Relaxed point defects in In2AsP (P-4m2)

Each is one defect in a periodic cell, named by the atoms that it adds and removes. Nearby atoms may have rearranged, and its site needn't be the most stable one. Unless it was free, the lattice is the bulk crystal's, which may come from another functional.

Si in place of one P atom (As24In48P23Si, charge -1), relaxed in r2SCAN+rVV10:
96
Lattice="8.4625 0 -11.9609 4.2312 12.6937 -5.9804 8.4625 4.2312 11.9609" pbc="T T T"
P 10.597 10.581 -14.945
In 10.585 8.464 -13.498
In 10.596 12.706 -13.498
In 14.808 12.708 -13.527
As 8.465 8.459 -11.957
As 8.468 12.694 -11.96
As 12.705 12.667 -11.95
As 12.697 8.454 -11.949
In 8.48 2.113 -10.4
In 8.479 6.335 -10.416
In 12.676 6.326 -10.42
In 8.465 10.579 -10.415
In 12.687 10.571 -10.411
In 16.919 14.808 -10.443
Si 10.577 2.112 -8.971
P 6.357 6.342 -8.968
P 10.579 6.365 -8.952
P 6.348 10.577 -8.967
P 10.578 10.573 -8.97
P 14.809 10.572 -8.967
In 6.364 4.219 -7.519
In 10.578 4.212 -7.544
In 6.354 8.46 -7.519
In 10.572 8.471 -7.523
In 14.804 8.457 -7.519
In 6.354 12.692 -7.505
In 10.579 12.691 -7.54
In 14.811 12.698 -7.531
As 4.24 4.227 -5.975
As 8.473 4.25 -5.97
As 12.684 4.255 -5.966
As 4.235 8.465 -5.978
As 8.466 8.473 -5.97
As 12.687 8.469 -5.974
As 8.488 12.706 -5.992
As 12.694 12.707 -5.991
As 16.927 12.695 -5.982
In 8.462 2.113 -4.464
In 4.236 2.114 -4.428
In 4.234 6.348 -4.435
In 8.456 6.354 -4.436
In 12.7 6.355 -4.426
In 4.251 10.594 -4.439
In 8.45 10.601 -4.439
In 12.683 10.595 -4.443
In 16.927 10.58 -4.432
In 12.712 14.815 -4.432
In 16.948 14.816 -4.435
P 2.121 2.116 -2.978
P 6.36 2.115 -2.995
P 10.574 2.117 -3.002
P 2.118 6.346 -2.987
P 6.349 6.348 -2.994
P 10.576 6.358 -2.989
P 14.811 6.356 -2.977
P 6.35 10.554 -2.974
P 10.57 10.588 -2.991
P 14.799 10.591 -3.001
P 10.602 14.811 -3.006
P 14.832 14.81 -2.99
In 6.349 4.235 -1.559
In 10.575 4.232 -1.552
In 14.81 4.22 -1.557
In 2.121 4.235 -1.522
In 6.339 8.449 -1.54
In 10.569 8.475 -1.538
In 14.813 8.481 -1.544
In 10.561 12.71 -1.54
In 14.812 12.697 -1.537
As 4.258 4.221 -0.015
As 8.461 4.229 -0.008
As 12.692 4.234 -0.01
As 16.908 4.235 -0.017
As 8.454 8.462 0.009
As 12.69 8.463 -0.001
As 16.91 8.459 -0.009
As 8.453 12.668 0.01
As 12.69 12.693 -0.001
In 8.445 6.342 1.546
In 12.678 6.346 1.549
In 12.695 14.811 1.546
In 4.214 2.12 1.564
In 8.474 10.579 1.559
In 12.701 10.579 1.55
P 6.331 6.34 2.994
P 10.558 6.342 2.991
P 14.788 6.346 2.977
P 10.59 10.568 3.007
P 10.566 14.799 2.975
In 6.329 4.22 4.443
In 10.581 4.23 4.444
In 10.586 8.453 4.45
In 10.585 12.696 4.439
As 8.457 4.234 5.98
As 8.461 8.458 5.986
In 8.467 6.345 7.538

Si in place of one P atom (As24In48P23Si, charge +1), relaxed in r2SCAN+rVV10:
96
Lattice="8.4625 0 -11.9609 4.2312 12.6937 -5.9804 8.4625 4.2312 11.9609" pbc="T T T"
P 10.587 10.577 -14.96
In 10.575 8.454 -13.519
In 14.846 12.64 -13.549
In 10.574 12.698 -13.526
As 12.689 8.462 -11.973
As 12.703 12.71 -11.999
In 8.435 2.088 -10.401
In 8.468 6.339 -10.426
In 12.683 6.336 -10.407
In 8.456 10.577 -10.433
In 12.709 10.574 -10.434
In 16.924 14.82 -10.445
Si 10.554 2.147 -8.978
P 10.566 6.402 -8.965
P 10.578 10.609 -8.997
P 14.811 10.593 -8.983
In 10.593 4.249 -7.551
In 6.35 4.227 -7.544
In 6.349 8.463 -7.537
In 10.587 8.499 -7.533
In 14.81 8.467 -7.53
In 6.346 12.697 -7.518
In 10.597 12.702 -7.538
In 14.819 12.705 -7.532
As 8.455 4.255 -5.991
As 12.691 4.266 -5.978
As 8.46 8.465 -5.993
As 12.692 8.477 -5.99
As 8.475 12.696 -5.989
As 12.697 12.698 -5.987
As 16.929 12.691 -5.987
In 4.229 2.118 -4.451
In 8.476 2.126 -4.464
In 4.238 10.576 -4.453
In 4.229 6.343 -4.446
In 8.463 6.35 -4.441
In 12.705 6.365 -4.435
In 8.473 10.573 -4.449
In 12.694 10.584 -4.444
In 16.922 10.575 -4.445
In 12.733 14.806 -4.444
In 16.936 14.806 -4.447
P 6.348 2.118 -3.008
P 10.576 2.121 -3.004
P 6.335 6.324 -2.986
P 10.574 6.353 -2.996
P 14.814 6.352 -2.99
P 6.349 10.533 -3.002
P 10.576 10.585 -2.996
P 14.806 10.577 -3.001
P 10.628 14.814 -2.99
P 14.832 14.808 -2.993
In 10.582 4.233 -1.558
In 14.802 4.221 -1.565
In 10.583 8.466 -1.552
In 14.81 12.686 -1.554
In 2.111 4.215 -1.536
In 6.354 4.206 -1.537
In 6.356 8.426 -1.541
In 14.806 8.466 -1.548
In 10.596 12.691 -1.544
As 4.219 4.216 0.023
As 8.464 4.235 -0.001
As 12.69 4.226 -0.011
As 16.904 4.226 -0.018
As 8.464 8.467 -0.005
As 12.688 8.468 -0.009
As 16.912 8.456 -0.002
As 8.465 12.692 -0.012
As 12.704 12.694 -0.004
As 16.924 12.693 -0.014
In 8.453 6.344 1.544
In 12.655 6.344 1.524
In 8.478 10.57 1.547
In 12.698 10.577 1.537
In 12.696 14.811 1.536
In 4.28 2.072 1.587
P 10.558 6.349 2.985
P 14.755 6.35 2.966
P 6.335 6.354 2.986
P 10.587 10.582 2.988
P 14.812 10.581 2.979
P 10.569 14.804 2.967
P 14.81 14.816 2.986
In 6.346 4.23 4.441
In 10.576 4.23 4.428
In 10.58 8.462 4.43
In 10.581 12.7 4.429
As 8.465 4.235 5.973
As 12.694 4.234 5.967
As 8.463 8.464 5.969
As 12.697 8.464 5.969
As 12.695 12.688 5.971
In 8.462 6.348 7.516
P 10.579 6.344 8.962
P 10.575 10.565 8.969

Si in place of one P atom (As24In48P23Si, atomic moments summing to 0.6 μB), loosely relaxed in r2SCAN+rVV10:
96
Lattice="8.4625 0 -11.9609 4.2312 12.6937 -5.9804 8.4625 4.2312 11.9609" pbc="T T T"
P 10.592 10.576 -14.953
In 10.576 8.459 -13.509
In 10.579 12.7 -13.516
In 14.83 12.673 -13.536
As 12.689 8.459 -11.961
As 8.466 12.691 -11.966
As 12.702 12.693 -11.979
In 8.449 2.101 -10.4
In 8.469 6.333 -10.424
In 12.683 6.33 -10.416
In 8.459 10.574 -10.425
In 12.701 10.573 -10.421
In 16.927 14.816 -10.436
Si 10.561 2.132 -8.98
P 10.573 6.384 -8.966
P 10.579 10.589 -8.987
P 14.812 10.58 -8.97
In 6.355 4.225 -7.534
In 10.583 4.233 -7.547
In 6.35 8.46 -7.53
In 10.576 8.482 -7.528
In 14.811 8.46 -7.52
In 6.346 12.69 -7.517
In 10.588 12.695 -7.538
In 14.817 12.701 -7.529
As 4.24 4.228 -5.984
As 8.464 4.247 -5.98
As 12.685 4.257 -5.975
As 4.236 8.464 -5.984
As 8.46 8.471 -5.978
As 12.688 8.469 -5.983
As 8.478 12.705 -5.997
As 12.696 12.703 -5.991
As 16.931 12.694 -5.982
In 8.466 2.12 -4.453
In 4.24 10.591 -4.451
In 4.231 2.114 -4.442
In 4.231 6.347 -4.447
In 8.458 6.352 -4.438
In 12.702 6.357 -4.431
In 8.461 10.594 -4.444
In 12.687 10.589 -4.447
In 16.923 10.578 -4.439
In 12.722 14.812 -4.44
In 16.94 14.813 -4.44
P 2.12 2.111 -2.99
P 6.349 2.117 -2.999
P 10.579 2.119 -3.001
P 6.339 6.338 -2.992
P 10.576 6.357 -2.994
P 14.811 6.354 -2.984
P 6.345 10.538 -2.993
P 10.575 10.583 -2.995
P 14.801 10.583 -3.003
P 10.619 14.814 -2.994
P 14.831 14.808 -2.99
In 10.581 4.234 -1.555
In 14.805 4.222 -1.564
In 14.808 8.473 -1.551
In 2.11 4.227 -1.539
In 6.352 4.224 -1.548
In 6.347 8.44 -1.539
In 10.577 8.471 -1.543
In 10.578 12.7 -1.546
In 14.808 12.692 -1.547
As 4.23 4.214 0
As 8.464 4.233 -0.007
As 12.694 4.229 -0.012
As 16.905 4.235 -0.023
As 8.46 8.467 0.003
As 12.693 8.463 -0.005
As 16.912 8.453 -0.008
As 8.461 12.686 0.001
As 12.695 12.694 -0.004
As 16.923 12.687 -0.005
In 8.451 6.344 1.544
In 12.666 6.343 1.534
In 12.697 10.579 1.54
In 12.695 14.812 1.539
In 4.25 2.095 1.578
In 8.475 10.576 1.554
P 6.336 6.347 2.99
P 10.561 6.346 2.989
P 14.77 6.348 2.974
P 10.589 10.575 2.998
P 14.812 10.576 2.982
P 10.573 14.8 2.975
P 14.81 14.807 2.985
In 6.34 4.228 4.443
In 10.58 4.23 4.435
In 10.583 8.458 4.439
In 10.584 12.698 4.435
As 8.465 4.235 5.976
As 8.467 8.459 5.981
In 8.464 6.345 7.529
P 10.579 10.574 8.965

One interstitial H atom (As8HIn16P8, net moment 0.9 μB), relaxed in r2SCAN+rVV10 with the lattice free:
33
Lattice="-8.5046 0 5.9961 0.0014 -8.4999 5.998 17.0092 16.9999 -11.9922" pbc="T T T"
P 14.869 14.885 -9.021
In 14.907 12.746 -7.604
As 12.791 12.74 -6.043
In 8.481 6.357 -4.46
In 8.516 10.621 -4.513
In 12.717 10.621 -4.49
P 10.645 6.403 -3.066
P 6.364 6.357 -3.025
P 6.408 10.621 -3.044
P 10.617 10.621 -3.039
In 6.379 4.231 -1.58
In 6.402 8.496 -1.608
In 10.656 8.505 -1.592
In 10.65 4.371 -1.529
As 8.52 8.47 -0.061
As 4.254 4.232 -0.028
As 8.496 4.283 -0.014
As 4.287 8.502 -0.047
In -0.111 2.121 1.406
In -0.024 -2.115 1.537
In 4.272 6.372 1.487
In 4.237 2.121 1.562
P 2.14 -2.161 2.93
P -2.178 2.121 2.939
P 1.684 2.121 3.259
H 0.519 2.121 4.122
In 2.152 -4.263 4.404
In -2.126 0.011 4.416
In 2.145 -0.128 4.467
As 0.015 -4.228 5.935
As -4.251 0.011 5.968
As -0.008 -0.041 5.982
In -4.232 -2.13 7.483

One interstitial Al atom (AlAs16In32P16), relaxed in r2SCAN+rVV10 with the lattice free:
65
Lattice="-8.5109 -8.4861 -0.014 -8.511 8.4861 0.014 0 25.4385 -11.9665" pbc="T T T"
As -12.797 21.24 -11.962
As -8.475 29.726 -11.948
In -12.728 19.068 -10.507
In -8.513 23.348 -10.452
In -4.248 23.348 -10.452
In -8.544 27.554 -10.493
In -8.496 14.898 -10.447
In -8.487 19.119 -10.431
In -4.274 19.119 -10.431
In -12.776 23.384 -10.433
P -14.891 18.916 -9.128
P -10.636 14.891 -9.019
P -6.38 14.98 -8.955
P -10.636 19.129 -9.021
P -2.124 19.129 -9.021
P -6.38 23.306 -9.011
P -10.636 23.378 -9.005
P -6.38 19.051 -8.941
In -6.38 12.53 -7.773
In -10.645 12.763 -7.584
In -10.629 17.016 -7.569
In -2.132 17.016 -7.569
Al -6.38 17.076 -7.611
In -10.627 21.249 -7.57
In -14.891 16.904 -7.532
In -6.38 21.208 -7.532
As -8.442 17.046 -6.082
As -4.319 17.046 -6.082
As -8.522 8.528 -6.023
As -12.757 12.776 -6.021
As -8.516 12.773 -6.027
As -4.245 12.773 -6.027
In -6.38 14.817 -5.964
As -12.75 17.014 -6.009
As -8.515 21.262 -6.007
In -8.504 2.171 -4.495
In -8.45 6.405 -4.487
In -4.311 6.405 -4.487
In -8.508 10.647 -4.464
In -4.253 10.647 -4.464
In -12.767 10.657 -4.481
In -12.49 6.457 -4.342
In -8.782 14.943 -4.328
P -14.891 6.412 -3.064
P -10.629 2.16 -3.037
P -6.38 2.168 -3.041
P -6.38 6.407 -3
P -10.643 10.646 -3.023
P -6.38 10.655 -3.023
P -10.454 6.396 -2.891
P -2.307 6.396 -2.891
In -6.38 0.042 -1.603
In -14.891 4.293 -1.588
In -6.38 4.273 -1.569
In -6.38 8.54 -1.566
In -10.678 0.079 -1.538
In -10.608 4.229 -1.505
In -2.152 4.229 -1.505
In -10.594 8.565 -1.524
As -8.514 0.006 -0.069
As -4.247 0.006 -0.069
As -8.48 -8.423 -0.022
As -8.495 -4.211 -0.035
As -12.792 0.064 -0.008
As -12.777 4.275 -0.021
